Relaxed structures from a DFT study of the reaction SiH3CH3(g) → SiH2CH3* + H* (dissociative adsorption) at the two atoms of one dimer (bare Si and bare Si) on clean Si(001)-2×1, with one Sb atom in the nearest like top site that isn't bonded to the site

They can include metastable forms and reference structures, such as a clean host or a free molecule. Learned potentials proposed many of the starting structures, and made any amorphous part.

A slab (CH38SbSi112, net moment 1 μB), relaxed in r2SCAN+rVV10 with the first 64 atoms held:
152
Lattice="15.3748 0 0 0 15.3748 0 0 0 27.5" pbc="T T F"
H 1.922 0.789 6
H 5.766 0.789 6
H 9.609 0.789 6
H 13.453 0.789 6
H 1.922 3.055 6
H 5.766 3.055 6
H 9.609 3.055 6
H 13.453 3.055 6
H 1.922 4.633 6
H 5.766 4.633 6
H 9.609 4.633 6
H 13.453 4.633 6
H 1.922 6.899 6
H 5.766 6.899 6
H 9.609 6.899 6
H 13.453 6.899 6
H 1.922 8.476 6
H 5.766 8.476 6
H 9.609 8.476 6
H 13.453 8.476 6
H 1.922 10.742 6
H 5.766 10.742 6
H 9.609 10.742 6
H 13.453 10.742 6
H 1.922 12.32 6
H 5.766 12.32 6
H 9.609 12.32 6
H 13.453 12.32 6
H 1.922 14.586 6
H 5.766 14.586 6
H 9.609 14.586 6
H 13.453 14.586 6
Si 1.922 1.922 6.968
Si 5.766 1.922 6.968
Si 9.609 1.922 6.968
Si 13.453 1.922 6.968
Si 1.922 5.766 6.968
Si 5.766 5.766 6.968
Si 9.609 5.766 6.968
Si 13.453 5.766 6.968
Si 1.922 9.609 6.968
Si 5.766 9.609 6.968
Si 9.609 9.609 6.968
Si 13.453 9.609 6.968
Si 1.922 13.453 6.968
Si 5.766 13.453 6.968
Si 9.609 13.453 6.968
Si 13.453 13.453 6.968
Si 0 1.922 8.327
Si 3.844 1.922 8.327
Si 7.687 1.922 8.327
Si 11.531 1.922 8.327
Si 0 5.766 8.327
Si 3.844 5.766 8.327
Si 7.687 5.766 8.327
Si 11.531 5.766 8.327
Si 0 9.609 8.327
Si 3.844 9.609 8.327
Si 7.687 9.609 8.327
Si 11.531 9.609 8.327
Si 0 13.453 8.327
Si 3.844 13.453 8.327
Si 7.687 13.453 8.327
Si 11.531 13.453 8.327
Si 7.673 0.001 9.686
Si 11.586 0.001 9.69
Si 15.357 -0.001 9.684
Si 3.859 3.844 9.68
Si 7.63 3.843 9.677
Si 11.566 3.843 9.672
Si 15.322 3.843 9.681
Si 3.896 7.69 9.679
Si 7.67 7.688 9.684
Si 11.585 7.687 9.689
Si 15.357 7.689 9.684
Si 3.857 11.531 9.686
Si 7.63 11.531 9.69
Si 11.544 11.531 9.691
Si 15.313 11.531 9.686
Si 3.897 15.372 9.678
Si 1.899 3.844 10.947
Si 9.599 3.843 10.915
Si 1.946 7.692 10.947
Si 1.891 11.531 10.95
Si 1.947 15.37 10.946
Si 9.632 0 10.964
Si 9.629 7.691 10.959
Si 9.581 11.531 10.965
Si 5.74 3.844 11.128
Si 13.435 3.844 11.135
Si 5.786 7.702 11.125
Si 13.48 7.697 11.139
Si 5.736 11.531 11.14
Si 13.424 11.532 11.145
Si 5.788 15.36 11.125
Si 13.48 15.366 11.14
Si 9.621 5.743 12.243
Si 1.926 1.92 12.265
Si 9.625 1.948 12.253
Si 1.922 5.767 12.267
Si 1.922 9.61 12.276
Si 9.611 9.606 12.297
Si 1.922 13.453 12.276
Si 9.609 13.455 12.296
Si 5.737 1.911 12.515
Si 13.468 1.918 12.536
Si 5.735 5.777 12.515
Si 13.467 5.769 12.534
Si 5.76 9.61 12.548
Si 5.759 13.452 12.548
Si 13.454 9.613 12.558
Si 13.455 13.449 12.559
Si 7.78 1.916 13.716
Si 7.78 5.772 13.711
Si 3.737 1.802 13.799
Si 11.427 1.792 13.77
Si 0.115 2.022 13.796
Si 0.111 5.67 13.797
Si 3.735 5.885 13.798
Si 11.42 5.893 13.754
Si 3.738 9.504 13.804
Si 11.431 9.51 13.82
Si 0.108 9.72 13.809
Si 7.778 9.733 13.811
Si 0.109 13.345 13.809
Si 7.778 13.326 13.809
Si 11.429 13.545 13.816
Si 3.738 13.559 13.803
Si 2.889 3.843 14.512
Si 0.989 7.696 14.536
Si 8.687 7.74 14.538
Si 2.87 11.531 14.541
Si 8.68 15.32 14.541
Si 0.991 15.369 14.536
Si 10.541 11.528 14.559
Si 10.792 3.846 14.679
Si 0.67 3.847 15.231
Si 10.904 0.003 15.259
Si 3.214 7.692 15.266
Si 10.911 7.673 15.259
Si 0.646 11.532 15.263
Si 8.311 11.53 15.267
Si 3.216 15.371 15.267
Sb 8.26 3.846 15.416
H 11.303 3.833 16.355
H 13.582 1.942 16.531
H 13.37 5.06 16.454
Si 12.584 4.079 17.228
C 13.36 2.423 17.486
H 14.303 2.547 18.022
H 12.704 1.767 18.059
H 11.993 4.682 18.444

A slab (CH38SbSi112, net moment 1 μB), relaxed in r2SCAN+rVV10 with the first 64 atoms held:
152
Lattice="15.3748 0 0 0 15.3748 0 0 0 27.5" pbc="T T F"
H 1.922 0.789 6
H 5.766 0.789 6
H 9.609 0.789 6
H 13.453 0.789 6
H 1.922 3.055 6
H 5.766 3.055 6
H 9.609 3.055 6
H 13.453 3.055 6
H 1.922 4.633 6
H 5.766 4.633 6
H 9.609 4.633 6
H 13.453 4.633 6
H 1.922 6.899 6
H 5.766 6.899 6
H 9.609 6.899 6
H 13.453 6.899 6
H 1.922 8.476 6
H 5.766 8.476 6
H 9.609 8.476 6
H 13.453 8.476 6
H 1.922 10.742 6
H 5.766 10.742 6
H 9.609 10.742 6
H 13.453 10.742 6
H 1.922 12.32 6
H 5.766 12.32 6
H 9.609 12.32 6
H 13.453 12.32 6
H 1.922 14.586 6
H 5.766 14.586 6
H 9.609 14.586 6
H 13.453 14.586 6
Si 1.922 1.922 6.968
Si 5.766 1.922 6.968
Si 9.609 1.922 6.968
Si 13.453 1.922 6.968
Si 1.922 5.766 6.968
Si 5.766 5.766 6.968
Si 9.609 5.766 6.968
Si 13.453 5.766 6.968
Si 1.922 9.609 6.968
Si 5.766 9.609 6.968
Si 9.609 9.609 6.968
Si 13.453 9.609 6.968
Si 1.922 13.453 6.968
Si 5.766 13.453 6.968
Si 9.609 13.453 6.968
Si 13.453 13.453 6.968
Si 0 1.922 8.327
Si 3.844 1.922 8.327
Si 7.687 1.922 8.327
Si 11.531 1.922 8.327
Si 0 5.766 8.327
Si 3.844 5.766 8.327
Si 7.687 5.766 8.327
Si 11.531 5.766 8.327
Si 0 9.609 8.327
Si 3.844 9.609 8.327
Si 7.687 9.609 8.327
Si 11.531 9.609 8.327
Si 0 13.453 8.327
Si 3.844 13.453 8.327
Si 7.687 13.453 8.327
Si 11.531 13.453 8.327
Si 7.673 0 9.687
Si 11.582 0 9.69
Si 15.354 -0.001 9.685
Si 3.864 3.845 9.688
Si 7.636 3.845 9.686
Si 11.558 3.843 9.678
Si 15.313 3.844 9.683
Si 3.903 7.689 9.678
Si 7.673 7.688 9.684
Si 11.587 7.686 9.684
Si 15.355 7.688 9.682
Si 3.861 11.53 9.688
Si 7.625 11.53 9.683
Si 11.547 11.534 9.68
Si 15.311 11.531 9.682
Si 3.905 15.372 9.679
Si 1.951 -0.001 10.938
Si 1.893 3.846 10.945
Si 9.599 3.852 10.938
Si 1.95 7.688 10.936
Si 1.89 11.528 10.944
Si 9.583 11.535 10.938
Si 9.629 0.01 10.967
Si 9.634 7.684 10.95
Si 5.746 3.846 11.142
Si 13.428 3.842 11.141
Si 5.789 7.694 11.13
Si 13.478 7.687 11.136
Si 5.738 11.526 11.145
Si 13.422 11.531 11.136
Si 5.791 15.364 11.134
Si 13.476 15.373 11.142
Si 1.923 1.92 12.268
Si 9.642 1.949 12.273
Si 1.919 5.772 12.272
Si 9.651 5.756 12.265
Si 1.917 9.603 12.27
Si 9.618 9.618 12.256
Si 9.602 13.449 12.278
Si 1.921 13.453 12.268
Si 5.752 1.912 12.535
Si 13.447 1.918 12.549
Si 5.758 5.779 12.541
Si 13.435 5.767 12.542
Si 13.438 9.611 12.54
Si 13.448 13.449 12.548
Si 5.773 9.602 12.555
Si 5.768 13.447 12.556
Si 7.798 1.931 13.745
Si 7.821 5.767 13.73
Si 3.737 1.809 13.805
Si 11.42 1.854 13.8
Si 0.102 2.024 13.798
Si 0.087 5.654 13.792
Si 3.735 5.881 13.808
Si 11.417 5.864 13.8
Si 3.736 9.498 13.803
Si 11.421 9.486 13.805
Si 0.087 9.715 13.794
Si 7.828 9.706 13.771
Si 0.102 13.345 13.801
Si 7.787 13.303 13.823
Si 11.422 13.535 13.806
Si 3.737 13.56 13.803
Si 2.856 3.844 14.531
Si 0.948 7.684 14.53
Si 2.85 11.53 14.531
Si 10.535 11.506 14.536
Si 8.708 15.31 14.526
Si 0.988 15.373 14.537
Si 8.662 7.728 14.709
Si 10.92 3.858 14.908
Si 10.917 0.001 15.218
Si 0.632 3.843 15.248
Si 3.174 7.691 15.264
Si 10.981 7.68 15.304
Si 0.627 11.526 15.252
Si 8.308 11.49 15.267
Si 3.214 15.371 15.267
Sb 8.323 3.853 15.439
H 5.936 8.942 16.025
H 5.946 6.467 16.137
H 7.979 7.712 16.332
Si 6.441 7.736 16.708
C 6.41 7.821 18.557
H 5.37 7.83 18.892
H 6.895 8.731 18.911
H 6.907 6.958 19

A slab (CH38SbSi112, net moment 1 μB), relaxed in r2SCAN+rVV10 with the first 64 atoms held:
152
Lattice="15.3748 0 0 0 15.3748 0 0 0 27.5" pbc="T T F"
H 1.922 0.789 6
H 5.766 0.789 6
H 9.609 0.789 6
H 13.453 0.789 6
H 1.922 3.055 6
H 5.766 3.055 6
H 9.609 3.055 6
H 13.453 3.055 6
H 1.922 4.633 6
H 5.766 4.633 6
H 9.609 4.633 6
H 13.453 4.633 6
H 1.922 6.899 6
H 5.766 6.899 6
H 9.609 6.899 6
H 13.453 6.899 6
H 1.922 8.476 6
H 5.766 8.476 6
H 9.609 8.476 6
H 13.453 8.476 6
H 1.922 10.742 6
H 5.766 10.742 6
H 9.609 10.742 6
H 13.453 10.742 6
H 1.922 12.32 6
H 5.766 12.32 6
H 9.609 12.32 6
H 13.453 12.32 6
H 1.922 14.586 6
H 5.766 14.586 6
H 9.609 14.586 6
H 13.453 14.586 6
Si 1.922 1.922 6.968
Si 5.766 1.922 6.968
Si 9.609 1.922 6.968
Si 13.453 1.922 6.968
Si 1.922 5.766 6.968
Si 5.766 5.766 6.968
Si 9.609 5.766 6.968
Si 13.453 5.766 6.968
Si 1.922 9.609 6.968
Si 5.766 9.609 6.968
Si 9.609 9.609 6.968
Si 13.453 9.609 6.968
Si 1.922 13.453 6.968
Si 5.766 13.453 6.968
Si 9.609 13.453 6.968
Si 13.453 13.453 6.968
Si 0 1.922 8.327
Si 3.844 1.922 8.327
Si 7.687 1.922 8.327
Si 11.531 1.922 8.327
Si 0 5.766 8.327
Si 3.844 5.766 8.327
Si 7.687 5.766 8.327
Si 11.531 5.766 8.327
Si 0 9.609 8.327
Si 3.844 9.609 8.327
Si 7.687 9.609 8.327
Si 11.531 9.609 8.327
Si 0 13.453 8.327
Si 3.844 13.453 8.327
Si 7.687 13.453 8.327
Si 11.531 13.453 8.327
Si 7.674 -0.001 9.687
Si 11.583 0 9.691
Si 15.353 -0.001 9.685
Si 3.863 3.844 9.686
Si 7.637 3.845 9.684
Si 11.561 3.844 9.68
Si 15.312 3.844 9.683
Si 3.904 7.689 9.677
Si 7.674 7.689 9.684
Si 11.587 7.686 9.687
Si 15.354 7.688 9.684
Si 3.86 11.531 9.686
Si 7.626 11.53 9.682
Si 11.549 11.533 9.683
Si 15.309 11.531 9.682
Si 3.904 15.372 9.678
Si 1.95 -0.001 10.937
Si 1.893 3.844 10.942
Si 9.6 3.851 10.937
Si 1.951 7.688 10.937
Si 1.889 11.53 10.941
Si 9.583 11.535 10.938
Si 9.63 0.011 10.967
Si 9.633 7.683 10.955
Si 13.476 -0.001 11.144
Si 5.746 3.843 11.137
Si 13.43 3.845 11.146
Si 5.79 7.694 11.128
Si 13.478 7.687 11.141
Si 5.737 11.529 11.14
Si 13.424 11.528 11.142
Si 5.791 15.365 11.131
Si 1.922 1.92 12.266
Si 9.643 1.949 12.273
Si 1.923 5.768 12.267
Si 9.649 5.752 12.269
Si 1.922 9.607 12.268
Si 9.614 9.619 12.261
Si 9.603 13.45 12.277
Si 1.92 13.453 12.266
Si 5.752 1.912 12.532
Si 5.757 5.774 12.533
Si 5.771 9.607 12.548
Si 13.45 13.448 12.55
Si 13.448 1.918 12.552
Si 13.442 5.771 12.552
Si 13.443 9.607 12.551
Si 5.766 13.448 12.551
Si 7.797 1.933 13.742
Si 7.812 5.753 13.728
Si 3.737 1.808 13.802
Si 11.419 1.857 13.802
Si 0.104 2.026 13.799
Si 0.102 5.661 13.798
Si 3.74 5.877 13.8
Si 11.416 5.858 13.803
Si 3.742 9.501 13.8
Si 11.419 9.486 13.811
Si 0.102 9.711 13.801
Si 7.815 9.719 13.772
Si 0.104 13.345 13.802
Si 7.785 13.308 13.817
Si 11.423 13.535 13.806
Si 3.736 13.56 13.8
Si 0.991 -0.001 14.536
Si 2.859 3.843 14.529
Si 0.989 7.685 14.541
Si 2.853 11.529 14.53
Si 10.531 11.509 14.539
Si 8.705 15.313 14.523
Si 8.644 7.727 14.676
Si 10.922 3.856 14.923
Si 10.914 0.001 15.215
Si 0.637 3.844 15.25
Si 3.22 7.689 15.265
Si 10.949 7.675 15.292
Si 0.631 11.527 15.256
Si 8.303 11.502 15.268
Si 3.216 15.371 15.265
Sb 8.318 3.847 15.444
H 7.704 7.685 16.154
Si 8.052 7.866 17.665
H 8.926 9.051 17.747
H 8.756 6.617 18.019
H 5.899 8.982 18.083
H 5.738 7.228 18.246
C 6.388 8.079 18.453
H 6.502 8.171 19.536
